Relaxed structures from a DFT study of C at the coincidence interface of Ru(0001) with TiN(001)

They can include metastable forms and reference structures, such as a clean host or a free molecule. Learned potentials proposed many of the starting structures, and made any amorphous part.

A periodic cell (CN44Ru96Ti44), relaxed in r2SCAN with the first 38 atoms held:
185
Lattice="-2.7043 9.368 0 -10.8172 0 0 -0.429 -0.5017 21.4518" pbc="T T T"
Ti -2.168 0.465 18.149
N -4.201 0.799 18.135
Ti -6.295 1.341 18.107
N -8.354 1.766 18.148
Ti -3.885 2.95 18.144
N -5.932 3.42 18.097
Ti -7.97 3.885 18.119
Ti -5.561 5.494 18.135
N -7.658 6.037 18.132
Ti -9.691 6.379 18.146
N -5.207 7.596 18.126
Ti -7.274 8.098 18.121
N -9.36 8.602 18.129
N -10.891 -0.011 18.208
Ti -10.409 2.086 18.245
N -1.807 2.53 18.185
N -10.05 4.297 18.181
Ti -12.274 4.745 18.24
N -3.506 5.061 18.154
N -11.797 6.827 18.204
Ti -3.165 7.312 18.187
Ti -11.395 8.887 18.195
Ru -6.598 -0.209 20.249
Ru -7.976 2.171 20.239
Ru -5.228 7.061 20.241
Ru -3.906 0.036 20.282
Ru -2.406 2.287 20.295
Ru -9.383 4.516 20.277
Ru -3.836 4.66 20.254
Ru -7.951 6.779 20.281
Ru -1.024 -0.087 20.388
Ru -5.298 2.245 20.419
Ru -6.622 4.506 20.42
Ru -10.725 6.883 20.445
Ru -9.309 -0.116 20.604
Ru -13.286 6.917 20.571
Ru -10.657 2.24 20.667
Ru -11.979 4.565 20.661
Ru -4.801 1.167 0.979
Ru -2.09 1.167 1.02
Ru -6.165 3.491 1.033
Ru -3.448 3.521 1.031
Ru -7.507 5.826 1.008
Ru -4.802 5.883 1.003
Ru -8.842 8.168 0.994
Ru -6.157 8.224 0.952
Ru -7.472 1.162 1.06
Ru -8.829 3.524 1.114
Ru -10.183 5.868 1.142
Ru -2.13 5.856 1.139
Ru -3.468 8.199 1.056
Ru -10.227 1.176 1.196
Ru -11.599 3.506 1.189
Ru -11.562 8.208 1.179
Ru -7.5 7.415 3.15
Ru -8.86 0.396 3.242
Ru -6.144 0.379 3.157
Ru -3.456 0.383 3.162
Ru -0.778 0.377 3.228
Ru -10.214 2.74 3.249
Ru -7.505 2.72 3.179
Ru -4.801 2.725 3.171
Ru -2.132 2.711 3.199
Ru -11.572 5.08 3.242
Ru -8.854 5.07 3.186
Ru -6.149 5.069 3.169
Ru -3.472 5.058 3.176
Ru -12.938 7.415 3.237
Ru -10.209 7.42 3.203
Ru -4.821 7.413 3.168
Ru -10.229 1.169 5.349
Ru -7.525 1.157 5.322
Ru -4.799 1.169 5.269
Ru -11.588 3.506 5.346
Ru -8.881 3.511 5.34
Ru -6.158 3.5 5.288
Ru -3.445 3.522 5.346
Ru -7.518 5.842 5.272
Ru -4.792 5.847 5.279
Ru -10.227 5.859 5.343
Ru -8.876 8.185 5.282
Ru -6.155 8.196 5.296
Ru -2.104 1.173 5.361
Ru -2.119 5.854 5.351
Ru -11.592 8.201 5.361
Ru -3.461 8.191 5.354
Ru -6.159 0.381 7.342
Ru -7.528 7.398 7.338
Ru -7.55 2.716 7.376
Ru -4.779 2.714 7.406
Ru -8.896 5.063 7.41
Ru -6.128 5.084 7.351
Ru -10.271 7.417 7.446
Ru -8.913 0.412 7.54
Ru -3.499 0.404 7.461
Ru -0.726 0.394 7.549
Ru -10.222 2.742 7.519
Ru -2.112 2.731 7.51
Ru -11.559 5.081 7.485
Ru -3.48 5.07 7.511
Ru -4.834 7.339 7.472
Ru -12.913 7.412 7.541
C -4.807 8.844 8.788
Ru -6.182 3.512 9.329
Ru -7.5 5.852 9.332
Ru -8.898 8.215 9.358
Ru -7.46 1.207 9.5
Ru -4.915 1.189 9.467
Ru -11.539 3.554 9.546
Ru -2.027 5.829 9.554
Ru -3.478 3.449 9.742
Ru -8.774 3.59 9.703
Ru -11.543 8.297 9.741
Ru -10.142 1.335 9.759
Ru -4.941 5.757 9.762
Ru -10.188 5.906 9.763
Ru -6.411 8.168 9.797
Ru -2.121 1.156 9.858
Ru -3.364 8.003 9.864
Ti -4.121 0.854 11.844
N -6.293 1.301 11.811
Ti -5.824 3.406 11.768
N -8.066 3.829 11.817
N -5.497 5.578 11.849
Ti -7.705 6.027 11.763
N -9.757 6.357 11.848
N -7.211 8.133 11.83
Ti -9.417 8.618 11.784
Ti -10.83 0.034 11.902
N -2.082 0.539 11.922
Ti -8.404 1.76 11.854
N -10.45 2.088 11.897
Ti -1.72 2.662 11.93
N -3.789 3.064 11.871
Ti -10.153 4.235 11.88
Ti -3.4 5.154 11.873
Ti -11.818 6.763 11.898
N -3.093 7.319 11.9
Ti -5.127 7.615 11.921
N -11.447 8.885 11.874
N -12.184 4.706 11.972
N -4.197 0.878 13.93
Ti -6.291 1.312 13.931
N -8.371 1.719 13.947
N -5.925 3.427 13.897
Ti -8.004 3.874 13.918
Ti -5.554 5.522 13.935
N -7.64 5.976 13.906
Ti -7.278 8.099 13.925
N -9.354 8.532 13.917
N -10.826 0.02 13.988
Ti -2.102 0.472 13.968
Ti -10.453 2.116 14
N -1.73 2.583 14.001
Ti -3.825 3.01 13.972
N -10.094 4.27 13.978
Ti -12.183 4.72 14.025
N -3.455 5.137 13.974
Ti -9.724 6.399 13.95
N -11.813 6.827 13.979
Ti -3.081 7.291 14.001
N -5.178 7.684 13.967
Ti -11.441 8.921 13.972
Ti -4.203 0.832 16.03
N -6.291 1.297 16.035
Ti -5.923 3.418 16.014
N -8.012 3.857 16.036
N -5.559 5.543 16.043
Ti -7.645 6.005 16.023
Ti -5.185 7.647 16.049
N -7.279 8.103 16.035
Ti -9.362 8.567 16.039
Ti -10.833 0.028 16.092
N -2.111 0.437 16.069
Ti -8.38 1.73 16.057
N -10.47 2.146 16.116
Ti -1.736 2.594 16.106
N -3.837 2.986 16.06
Ti -10.105 4.249 16.1
N -12.185 4.694 16.13
Ti -3.471 5.119 16.075
N -9.732 6.407 16.06
Ti -11.817 6.812 16.085
N -3.09 7.25 16.099
N -11.456 8.961 16.089

A periodic cell (CN44Ru96Ti44), relaxed in r2SCAN with the first 38 atoms held:
185
Lattice="-2.7043 9.368 0 -10.8172 0 0 -0.429 -0.5017 21.4518" pbc="T T T"
Ti -2.168 0.465 18.149
N -4.201 0.799 18.135
Ti -6.295 1.341 18.107
N -8.354 1.766 18.148
Ti -3.885 2.95 18.144
N -5.932 3.42 18.097
Ti -7.97 3.885 18.119
Ti -5.561 5.494 18.135
N -7.658 6.037 18.132
Ti -9.691 6.379 18.146
N -5.207 7.596 18.126
Ti -7.274 8.098 18.121
N -9.36 8.602 18.129
N -10.891 -0.011 18.208
Ti -10.409 2.086 18.245
N -1.807 2.53 18.185
N -10.05 4.297 18.181
Ti -12.274 4.745 18.24
N -3.506 5.061 18.154
N -11.797 6.827 18.204
Ti -3.165 7.312 18.187
Ti -11.395 8.887 18.195
Ru -6.598 -0.209 20.249
Ru -7.976 2.171 20.239
Ru -5.228 7.061 20.241
Ru -3.906 0.036 20.282
Ru -2.406 2.287 20.295
Ru -9.383 4.516 20.277
Ru -3.836 4.66 20.254
Ru -7.951 6.779 20.281
Ru -1.024 -0.087 20.388
Ru -5.298 2.245 20.419
Ru -6.622 4.506 20.42
Ru -10.725 6.883 20.445
Ru -9.309 -0.116 20.604
Ru -13.286 6.917 20.571
Ru -10.657 2.24 20.667
Ru -11.979 4.565 20.661
Ru -6.148 8.23 0.947
Ru -4.792 1.173 0.978
Ru -2.081 1.175 1.018
Ru -6.155 3.5 1.034
Ru -3.439 3.528 1.028
Ru -7.497 5.833 1.006
Ru -4.791 5.891 1.002
Ru -8.834 8.175 0.995
Ru -7.464 1.168 1.059
Ru -8.824 3.531 1.117
Ru -10.175 5.875 1.143
Ru -2.118 5.861 1.143
Ru -3.459 8.204 1.054
Ru -10.215 1.183 1.197
Ru -11.586 3.514 1.195
Ru -11.554 8.216 1.181
Ru -7.479 7.43 3.144
Ru -8.845 0.405 3.243
Ru -6.128 0.389 3.151
Ru -3.436 0.393 3.158
Ru -0.758 0.384 3.222
Ru -7.486 2.729 3.172
Ru -4.782 2.734 3.167
Ru -2.116 2.719 3.197
Ru -8.837 5.084 3.19
Ru -6.124 5.083 3.16
Ru -3.461 5.073 3.179
Ru -12.925 7.429 3.247
Ru -10.193 7.434 3.205
Ru -4.802 7.427 3.163
Ru -10.2 2.746 3.257
Ru -11.556 5.092 3.252
Ru -7.472 5.87 5.238
Ru -7.497 1.173 5.31
Ru -4.775 1.175 5.277
Ru -8.842 3.517 5.325
Ru -6.136 3.514 5.273
Ru -3.422 3.534 5.339
Ru -10.204 5.886 5.335
Ru -4.762 5.883 5.33
Ru -2.101 5.877 5.341
Ru -8.845 8.202 5.28
Ru -6.122 8.218 5.308
Ru -10.212 1.171 5.361
Ru -2.079 1.175 5.361
Ru -11.571 3.518 5.355
Ru -11.568 8.22 5.37
Ru -3.437 8.214 5.379
Ru -6.118 5.091 7.33
Ru -7.488 7.409 7.33
Ru -6.143 0.387 7.356
Ru -7.502 2.714 7.384
Ru -4.764 2.739 7.379
Ru -8.827 5.101 7.375
Ru -3.423 0.395 7.474
Ru -10.184 2.731 7.493
Ru -2.128 2.694 7.494
Ru -11.567 5.139 7.475
Ru -3.43 5.073 7.503
Ru -4.798 7.428 7.512
Ru -10.225 7.461 7.466
Ru -8.87 0.44 7.558
Ru -0.729 0.391 7.588
Ru -12.897 7.421 7.559
C -10.093 4.388 8.811
Ru -6.137 3.545 9.326
Ru -7.435 5.876 9.345
Ru -4.837 1.173 9.416
Ru -8.806 8.217 9.396
Ru -7.403 1.233 9.555
Ru -11.683 3.47 9.573
Ru -2.058 5.856 9.588
Ru -6.28 8.184 9.587
Ru -10.191 1.277 9.735
Ru -4.88 5.816 9.706
Ru -3.393 8.097 9.698
Ru -11.533 8.297 9.734
Ru -2.093 1.041 9.778
Ru -3.507 3.442 9.763
Ru -8.628 3.559 9.871
Ru -10.121 6.04 9.896
Ti -4.157 0.79 11.816
N -6.337 1.273 11.816
Ti -5.862 3.357 11.773
N -5.513 5.576 11.821
Ti -7.713 6.024 11.778
Ti -5.145 7.645 11.849
N -7.25 8.113 11.807
Ti -9.441 8.593 11.825
Ti -10.853 0.012 11.894
N -2.115 0.505 11.883
Ti -8.448 1.699 11.882
N -10.482 2.073 11.896
Ti -1.768 2.609 11.884
N -3.818 3.042 11.861
N -8.07 3.803 11.867
Ti -3.427 5.154 11.864
N -9.778 6.348 11.908
Ti -11.856 6.768 11.914
N -3.116 7.314 11.885
N -11.476 8.871 11.889
Ti -10.192 4.203 11.975
N -12.198 4.683 11.953
N -4.216 0.862 13.918
Ti -6.305 1.301 13.939
N -5.936 3.416 13.899
Ti -8.007 3.855 13.919
Ti -5.563 5.522 13.915
N -7.645 5.968 13.91
N -5.196 7.677 13.941
Ti -7.282 8.09 13.935
N -9.371 8.521 13.929
N -10.851 0.006 13.982
Ti -2.128 0.461 13.969
N -8.394 1.702 13.965
Ti -10.486 2.096 14.006
N -1.755 2.564 13.991
Ti -3.842 2.987 13.951
N -10.116 4.253 13.996
Ti -12.217 4.705 14.024
N -3.475 5.126 13.965
Ti -9.741 6.392 13.961
N -11.839 6.815 13.989
Ti -3.114 7.285 13.996
Ti -11.468 8.904 13.991
Ti -4.209 0.824 16.025
N -6.298 1.292 16.039
Ti -5.931 3.413 16.012
N -8.017 3.849 16.038
N -5.566 5.54 16.037
Ti -7.642 6.007 16.026
Ti -5.195 7.641 16.048
N -7.284 8.099 16.039
Ti -9.369 8.562 16.038
Ti -10.848 0.024 16.087
N -2.121 0.43 16.068
Ti -8.391 1.716 16.063
N -10.482 2.137 16.119
Ti -1.747 2.588 16.104
N -3.845 2.98 16.052
Ti -10.114 4.242 16.092
N -12.196 4.689 16.128
Ti -3.48 5.114 16.07
N -9.741 6.402 16.065
Ti -11.834 6.809 16.09
N -3.101 7.244 16.097
N -11.466 8.955 16.097

A periodic cell (CN44Ru95Ti44), relaxed in r2SCAN with the first 38 atoms held:
184
Lattice="-2.7043 9.368 0 -10.8172 0 0 -0.429 -0.5017 21.4518" pbc="T T T"
Ti -2.168 0.465 18.149
N -4.201 0.799 18.135
Ti -6.295 1.341 18.107
N -8.354 1.766 18.148
Ti -3.885 2.95 18.144
N -5.932 3.42 18.097
Ti -7.97 3.885 18.119
Ti -5.561 5.494 18.135
N -7.658 6.037 18.132
Ti -9.691 6.379 18.146
N -5.207 7.596 18.126
Ti -7.274 8.098 18.121
N -9.36 8.602 18.129
N -10.891 -0.011 18.208
Ti -10.409 2.086 18.245
N -1.807 2.53 18.185
N -10.05 4.297 18.181
Ti -12.274 4.745 18.24
N -3.506 5.061 18.154
N -11.797 6.827 18.204
Ti -3.165 7.312 18.187
Ti -11.395 8.887 18.195
Ru -6.598 -0.209 20.249
Ru -7.976 2.171 20.239
Ru -5.228 7.061 20.241
Ru -3.906 0.036 20.282
Ru -2.406 2.287 20.295
Ru -9.383 4.516 20.277
Ru -3.836 4.66 20.254
Ru -7.951 6.779 20.281
Ru -1.024 -0.087 20.388
Ru -5.298 2.245 20.419
Ru -6.622 4.506 20.42
Ru -10.725 6.883 20.445
Ru -9.309 -0.116 20.604
Ru -13.286 6.917 20.571
Ru -10.657 2.24 20.667
Ru -11.979 4.565 20.661
Ru -4.784 1.174 0.99
Ru -2.073 1.175 1.03
Ru -3.429 3.528 1.038
Ru -7.489 5.834 1.018
Ru -4.785 5.888 1.018
Ru -8.825 8.174 1.004
Ru -6.142 8.229 0.958
Ru -7.458 1.166 1.074
Ru -8.812 3.53 1.121
Ru -6.143 3.498 1.055
Ru -3.45 8.202 1.064
Ru -10.203 1.184 1.21
Ru -11.574 3.515 1.208
Ru -10.168 5.873 1.154
Ru -2.11 5.859 1.156
Ru -11.542 8.216 1.188
Ru -6.114 0.39 3.188
Ru -3.424 0.391 3.172
Ru -0.741 0.384 3.235
Ru -7.472 2.732 3.194
Ru -4.768 2.736 3.191
Ru -2.097 2.718 3.214
Ru -8.824 5.08 3.215
Ru -6.116 5.08 3.182
Ru -3.445 5.074 3.213
Ru -10.176 7.428 3.228
Ru -7.467 7.424 3.167
Ru -4.788 7.42 3.178
Ru -8.823 0.406 3.261
Ru -10.177 2.749 3.275
Ru -11.538 5.093 3.266
Ru -12.904 7.424 3.26
Ru -4.747 1.185 5.308
Ru -6.114 3.512 5.322
Ru -7.469 5.847 5.305
Ru -8.827 8.197 5.309
Ru -6.099 8.213 5.317
Ru -10.185 1.173 5.39
Ru -7.477 1.185 5.356
Ru -2.046 1.178 5.377
Ru -11.538 3.517 5.375
Ru -8.819 3.514 5.37
Ru -3.398 3.525 5.359
Ru -10.177 5.876 5.384
Ru -4.752 5.872 5.356
Ru -2.074 5.869 5.387
Ru -11.54 8.211 5.39
Ru -3.415 8.203 5.386
Ru -7.45 7.418 7.344
Ru -6.113 0.372 7.376
Ru -6.072 5.051 7.398
Ru -3.372 0.39 7.466
Ru -7.432 2.742 7.491
Ru -2.05 2.715 7.534
Ru -10.155 2.761 7.538
Ru -4.768 2.773 7.476
Ru -11.506 5.095 7.505
Ru -8.835 5.068 7.457
Ru -3.421 5.067 7.539
Ru -10.2 7.442 7.505
Ru -4.771 7.419 7.525
Ru -8.819 0.428 7.558
Ru -0.691 0.362 7.584
Ru -12.87 7.424 7.573
C -6.062 2.826 9.146
Ru -7.432 5.872 9.345
Ru -4.753 1.159 9.412
Ru -8.76 8.19 9.428
Ru -7.344 1.214 9.636
Ru -11.444 3.582 9.569
Ru -1.974 5.834 9.59
Ru -6.23 8.19 9.588
Ru -10.116 1.304 9.695
Ru -3.369 3.457 9.718
Ru -8.771 3.618 9.717
Ru -4.875 5.779 9.676
Ru -3.4 8 9.745
Ru -2.048 1.023 9.755
Ru -10.12 5.94 9.778
Ru -11.514 8.318 9.752
Ti -5.97 3.357 11.19
Ti -4.165 0.822 11.812
N -6.367 1.309 11.774
Ti -1.747 2.617 11.849
N -3.875 3.054 11.788
N -8.051 3.817 11.778
N -5.535 5.543 11.759
Ti -7.729 6.005 11.777
Ti -5.167 7.644 11.843
N -7.261 8.124 11.781
Ti -9.459 8.561 11.798
Ti -10.882 0.021 11.864
N -2.123 0.514 11.863
Ti -8.459 1.744 11.867
N -10.486 2.088 11.863
Ti -10.176 4.239 11.884
N -12.223 4.703 11.905
Ti -3.467 5.123 11.852
N -9.791 6.351 11.859
Ti -11.853 6.773 11.905
N -3.135 7.308 11.859
N -11.492 8.872 11.868
Ti -2.134 0.478 13.948
N -4.233 0.873 13.899
Ti -6.309 1.348 13.885
N -8.402 1.714 13.941
Ti -3.893 3.002 13.895
N -5.948 3.423 13.941
Ti -7.997 3.853 13.904
N -3.492 5.124 13.942
Ti -5.585 5.481 13.879
N -7.659 5.968 13.891
Ti -9.754 6.376 13.948
N -5.21 7.674 13.927
Ti -7.297 8.097 13.906
N -9.381 8.531 13.91
N -10.86 0.013 13.963
Ti -10.493 2.116 13.98
N -1.77 2.575 13.957
N -10.118 4.258 13.967
Ti -12.227 4.691 13.985
N -11.848 6.816 13.97
Ti -3.127 7.282 13.97
Ti -11.475 8.922 13.961
Ti -4.219 0.837 16.005
N -6.305 1.298 16.018
Ti -8.393 1.726 16.044
N -3.854 2.983 16.035
Ti -5.932 3.416 16.034
N -8.022 3.852 16.027
Ti -3.489 5.107 16.049
N -5.571 5.537 16.021
Ti -7.65 6 16.002
Ti -5.2 7.643 16.03
N -7.291 8.102 16.024
Ti -9.375 8.561 16.027
Ti -10.854 0.026 16.073
N -2.128 0.432 16.055
N -10.488 2.142 16.102
Ti -1.756 2.587 16.083
Ti -10.123 4.246 16.083
N -12.202 4.69 16.108
N -9.745 6.402 16.055
Ti -11.836 6.809 16.071
N -3.108 7.245 16.082
N -11.472 8.956 16.08

A periodic cell (N44Ru96Ti44), relaxed in r2SCAN with the first 38 atoms held:
184
Lattice="-2.7043 9.368 0 -10.8172 0 0 -0.429 -0.5017 21.4518" pbc="T T T"
Ti -2.168 0.465 18.149
N -4.201 0.799 18.135
Ti -6.295 1.341 18.107
N -8.354 1.766 18.148
Ti -3.885 2.95 18.144
N -5.932 3.42 18.097
Ti -7.97 3.885 18.119
Ti -5.561 5.494 18.135
N -7.658 6.037 18.132
Ti -9.691 6.379 18.146
N -5.207 7.596 18.126
Ti -7.274 8.098 18.121
N -9.36 8.602 18.129
N -10.891 -0.011 18.208
Ti -10.409 2.086 18.245
N -1.807 2.53 18.185
N -10.05 4.297 18.181
Ti -12.274 4.745 18.24
N -3.506 5.061 18.154
N -11.797 6.827 18.204
Ti -3.165 7.312 18.187
Ti -11.395 8.887 18.195
Ru -6.598 -0.209 20.249
Ru -7.976 2.171 20.239
Ru -5.228 7.061 20.241
Ru -3.906 0.036 20.282
Ru -2.406 2.287 20.295
Ru -9.383 4.516 20.277
Ru -3.836 4.66 20.254
Ru -7.951 6.779 20.281
Ru -1.024 -0.087 20.388
Ru -5.298 2.245 20.419
Ru -6.622 4.506 20.42
Ru -10.725 6.883 20.445
Ru -9.309 -0.116 20.604
Ru -13.286 6.917 20.571
Ru -10.657 2.24 20.667
Ru -11.979 4.565 20.661
Ru -4.794 1.173 0.986
Ru -2.082 1.174 1.024
Ru -6.157 3.497 1.039
Ru -3.44 3.527 1.038
Ru -7.5 5.83 1.012
Ru -4.795 5.888 1.01
Ru -8.834 8.172 0.999
Ru -6.151 8.227 0.954
Ru -7.467 1.166 1.066
Ru -8.824 3.529 1.121
Ru -10.178 5.873 1.149
Ru -2.12 5.86 1.149
Ru -3.459 8.203 1.058
Ru -10.217 1.181 1.204
Ru -11.588 3.512 1.199
Ru -11.555 8.213 1.186
Ru -6.13 0.387 3.164
Ru -3.44 0.39 3.168
Ru -0.76 0.383 3.233
Ru -7.49 2.728 3.184
Ru -4.786 2.731 3.179
Ru -2.116 2.716 3.211
Ru -8.842 5.08 3.197
Ru -6.131 5.082 3.179
Ru -3.463 5.069 3.19
Ru -10.196 7.427 3.217
Ru -7.482 7.423 3.161
Ru -4.806 7.422 3.17
Ru -8.848 0.404 3.253
Ru -10.201 2.746 3.263
Ru -11.558 5.089 3.258
Ru -12.925 7.425 3.254
Ru -7.502 1.172 5.332
Ru -4.774 1.174 5.295
Ru -6.141 3.509 5.292
Ru -7.498 5.853 5.286
Ru -4.766 5.883 5.34
Ru -8.851 8.195 5.296
Ru -6.122 8.215 5.318
Ru -10.217 1.175 5.388
Ru -2.076 1.176 5.38
Ru -11.568 3.517 5.37
Ru -8.857 3.519 5.351
Ru -3.419 3.53 5.36
Ru -10.208 5.871 5.364
Ru -2.096 5.867 5.37
Ru -11.569 8.212 5.385
Ru -3.442 8.208 5.382
Ru -7.482 7.417 7.347
Ru -6.144 0.386 7.363
Ru -7.521 2.726 7.399
Ru -4.762 2.738 7.401
Ru -8.876 5.07 7.427
Ru -6.11 5.086 7.352
Ru -3.422 0.395 7.493
Ru -2.088 2.711 7.539
Ru -10.198 2.768 7.533
Ru -11.542 5.101 7.509
Ru -3.442 5.072 7.514
Ru -10.233 7.433 7.482
Ru -4.8 7.425 7.529
Ru -8.864 0.427 7.55
Ru -0.731 0.371 7.595
Ru -12.906 7.427 7.564
Ru -6.15 3.53 9.34
Ru -7.473 5.855 9.334
Ru -4.842 1.179 9.431
Ru -8.822 8.214 9.396
Ru -7.405 1.217 9.556
Ru -11.504 3.589 9.575
Ru -2.012 5.852 9.582
Ru -6.29 8.185 9.618
Ru -10.177 1.317 9.716
Ru -8.749 3.583 9.729
Ru -4.906 5.81 9.709
Ru -3.403 8.062 9.723
Ru -2.082 1.038 9.761
Ru -3.474 3.439 9.751
Ru -10.157 5.927 9.764
Ru -11.531 8.307 9.753
Ti -4.144 0.8 11.817
N -6.33 1.283 11.798
N -3.804 3.048 11.849
Ti -5.851 3.374 11.764
N -8.079 3.812 11.82
N -5.504 5.578 11.82
Ti -7.719 6.028 11.755
N -7.235 8.122 11.797
Ti -9.438 8.592 11.805
Ti -10.855 0.012 11.882
N -2.104 0.514 11.876
Ti -8.437 1.731 11.856
N -10.47 2.072 11.871
Ti -1.748 2.618 11.867
Ti -10.161 4.225 11.884
N -12.198 4.691 11.917
Ti -3.424 5.158 11.86
N -9.774 6.343 11.854
Ti -11.834 6.767 11.898
N -3.11 7.311 11.869
Ti -5.142 7.642 11.855
N -11.472 8.874 11.873
N -4.212 0.866 13.913
Ti -6.302 1.305 13.924
N -8.389 1.709 13.944
Ti -3.833 2.994 13.941
N -5.935 3.42 13.89
Ti -8.014 3.866 13.909
Ti -5.564 5.522 13.911
N -7.648 5.969 13.896
Ti -9.738 6.385 13.95
N -5.191 7.679 13.941
Ti -7.284 8.087 13.923
N -9.368 8.522 13.917
N -10.844 0.01 13.971
Ti -2.118 0.466 13.96
Ti -10.48 2.106 13.986
N -1.746 2.57 13.972
N -10.109 4.258 13.972
Ti -12.2 4.697 13.998
N -3.468 5.129 13.958
N -11.83 6.816 13.972
Ti -3.102 7.283 13.985
Ti -11.462 8.913 13.969
Ti -4.208 0.827 16.019
N -6.297 1.294 16.031
N -3.843 2.981 16.047
Ti -5.928 3.413 16.008
N -8.018 3.852 16.031
N -5.564 5.54 16.032
Ti -7.647 6.004 16.017
Ti -5.191 7.644 16.043
N -7.283 8.1 16.032
Ti -9.369 8.565 16.033
Ti -10.844 0.023 16.079
N -2.119 0.431 16.063
Ti -8.389 1.725 16.053
N -10.479 2.141 16.107
Ti -1.746 2.588 16.095
Ti -10.113 4.244 16.093
N -12.192 4.69 16.115
Ti -3.477 5.115 16.064
N -9.739 6.401 16.058
Ti -11.825 6.806 16.078
N -3.098 7.244 16.091
N -11.464 8.956 16.085

A slab (CN44Ru96Ti44), relaxed in r2SCAN with the first 38 atoms held:
185
Lattice="-2.7043 9.368 0 -10.8172 0 0 0 0 32.19" pbc="T T F"
N -4.201 0.799 12.841
Ti -6.295 1.341 12.812
Ti -3.885 2.95 12.849
N -5.932 3.42 12.803
Ti -7.97 3.885 12.824
Ti -5.561 5.494 12.841
N -7.658 6.037 12.838
N -5.207 7.596 12.832
Ti -7.274 8.098 12.827
N -9.36 8.602 12.834
Ti -2.168 0.465 12.855
N -8.354 1.766 12.853
N -1.807 2.53 12.89
N -10.05 4.297 12.887
Ti -1.456 4.745 12.945
N -3.506 5.061 12.86
Ti -9.691 6.379 12.852
N -11.797 6.827 12.91
Ti -3.165 7.312 12.892
Ti -11.395 8.887 12.901
N -2.778 9.357 12.914
Ti -10.409 2.086 12.95
Ru -7.976 2.171 14.945
Ru -5.228 7.061 14.946
Ru -3.906 0.036 14.987
Ru -2.406 2.287 15.001
Ru -9.383 4.516 14.982
Ru -3.836 4.66 14.959
Ru -7.951 6.779 14.987
Ru -9.302 9.159 14.955
Ru -5.298 2.245 15.125
Ru -6.622 4.506 15.125
Ru -3.728 9.281 15.093
Ru -10.725 6.883 15.151
Ru -2.468 6.917 15.277
Ru -12.013 9.252 15.31
Ru -10.657 2.24 15.373
Ru -11.979 4.565 15.367
N -2.115 0.433 6.516
N -6.3 1.29 6.502
N -10.48 2.141 6.518
N -3.836 2.989 6.51
N -8.023 3.844 6.506
N -1.38 4.692 6.519
N -5.559 5.544 6.503
N -9.744 6.398 6.513
N -3.099 7.244 6.519
N -7.282 8.101 6.501
N -11.465 8.955 6.518
Ti -0.028 0.012 6.684
Ti -4.201 0.859 6.661
Ti -8.398 1.716 6.674
Ti -1.743 2.568 6.682
Ti -5.929 3.414 6.654
Ti -10.116 4.267 6.68
Ti -3.463 5.119 6.676
Ti -7.658 5.971 6.661
Ti -11.831 6.821 6.683
Ti -5.185 7.671 6.668
Ti -9.379 8.53 6.667
N -4.208 0.861 8.631
Ti -6.301 1.29 8.649
N -8.392 1.712 8.649
N -5.929 3.416 8.622
Ti -5.557 5.542 8.648
N -7.65 5.971 8.63
N -5.19 7.674 8.641
Ti -7.281 8.1 8.648
N -9.374 8.526 8.639
N -0.028 0.012 8.661
Ti -2.118 0.436 8.665
Ti -10.481 2.136 8.674
N -1.746 2.567 8.664
Ti -3.837 2.986 8.656
Ti -8.022 3.847 8.653
N -10.112 4.267 8.662
Ti -1.378 4.697 8.676
N -3.466 5.121 8.652
Ti -9.741 6.398 8.661
N -11.831 6.822 8.659
Ti -3.099 7.254 8.673
Ti -11.465 8.948 8.671
Ti -4.198 0.841 10.709
Ti -8.397 1.725 10.735
Ti -5.926 3.42 10.699
Ti -3.467 5.105 10.739
Ti -7.655 5.995 10.706
Ti -5.185 7.648 10.725
Ti -9.379 8.551 10.721
Ti -0.029 0.018 10.755
N -2.116 0.431 10.781
N -6.299 1.293 10.754
N -10.481 2.142 10.818
Ti -1.742 2.576 10.769
N -3.837 2.98 10.771
N -8.021 3.852 10.761
Ti -10.118 4.257 10.772
N -1.377 4.691 10.819
N -5.56 5.54 10.761
N -9.743 6.401 10.78
Ti -11.831 6.812 10.754
N -3.097 7.245 10.8
N -7.282 8.101 10.756
N -11.467 8.955 10.802
Ru -6.588 7.732 17.114
Ru -7.895 0.674 17.221
Ru -5.229 0.677 17.151
Ru -2.518 0.676 17.172
Ru -6.59 3.001 17.205
Ru -3.877 3.03 17.186
Ru -7.929 5.333 17.171
Ru -5.232 5.391 17.165
Ru -9.265 7.677 17.166
Ru -3.892 7.705 17.212
Ru -9.249 3.036 17.276
Ru -10.599 5.377 17.305
Ru -2.553 5.357 17.301
Ru -11.979 7.719 17.344
Ru -10.644 0.683 17.355
Ru -1.202 3.014 17.352
Ru -5.227 2.239 19.332
Ru -6.575 4.588 19.331
Ru -3.907 4.58 19.337
Ru -7.921 6.929 19.326
Ru -5.248 6.934 19.321
Ru -9.27 9.26 19.336
Ru -6.588 9.267 19.317
Ru -7.925 2.236 19.353
Ru -2.556 2.229 19.353
Ru -10.628 2.259 19.401
Ru -11.988 4.598 19.394
Ru -9.276 4.585 19.376
Ru -10.619 6.934 19.372
Ru -2.542 6.934 19.385
Ru -11.977 9.281 19.403
Ru -3.903 9.264 19.364
Ru -10.644 0.684 21.517
Ru -7.925 0.687 21.499
Ru -5.231 0.686 21.482
Ru -2.533 0.688 21.505
Ru -9.281 3.032 21.526
Ru -6.579 3.032 21.475
Ru -3.884 3.033 21.498
Ru -1.186 3.029 21.507
Ru -10.637 5.372 21.525
Ru -7.929 5.374 21.469
Ru -5.235 5.377 21.488
Ru -2.538 5.371 21.486
Ru -11.994 7.713 21.522
Ru -9.275 7.715 21.499
Ru -6.589 7.715 21.483
Ru -3.884 7.715 21.501
Ru -5.234 2.249 23.634
Ru -2.536 2.249 23.646
Ru -10.646 2.255 23.645
Ru -7.928 2.257 23.637
Ru -9.286 4.594 23.649
Ru -6.58 4.588 23.636
Ru -3.891 4.591 23.636
Ru -10.636 6.938 23.614
Ru -7.935 6.931 23.648
Ru -5.238 6.939 23.629
Ru -9.286 9.276 23.644
Ru -6.59 9.271 23.635
Ru -3.888 9.275 23.646
Ru -11.996 4.594 23.657
Ru -2.534 6.934 23.657
Ru -11.991 9.282 23.659
Ru -10.64 0.694 25.691
Ru -5.229 0.682 25.688
Ru -2.542 0.685 25.687
Ru -7.931 0.758 25.683
Ru -9.291 3.031 25.694
Ru -6.574 3.032 25.683
Ru -3.888 3.036 25.685
Ru -1.186 3.033 25.692
Ru -7.878 5.333 25.678
Ru -2.59 5.336 25.68
Ru -5.234 5.384 25.683
Ru -6.588 7.714 25.692
Ru -3.883 7.712 25.692
Ru -12.079 7.764 25.75
Ru -10.641 5.283 25.754
Ru -9.208 7.763 25.751
C -10.644 6.936 26.721
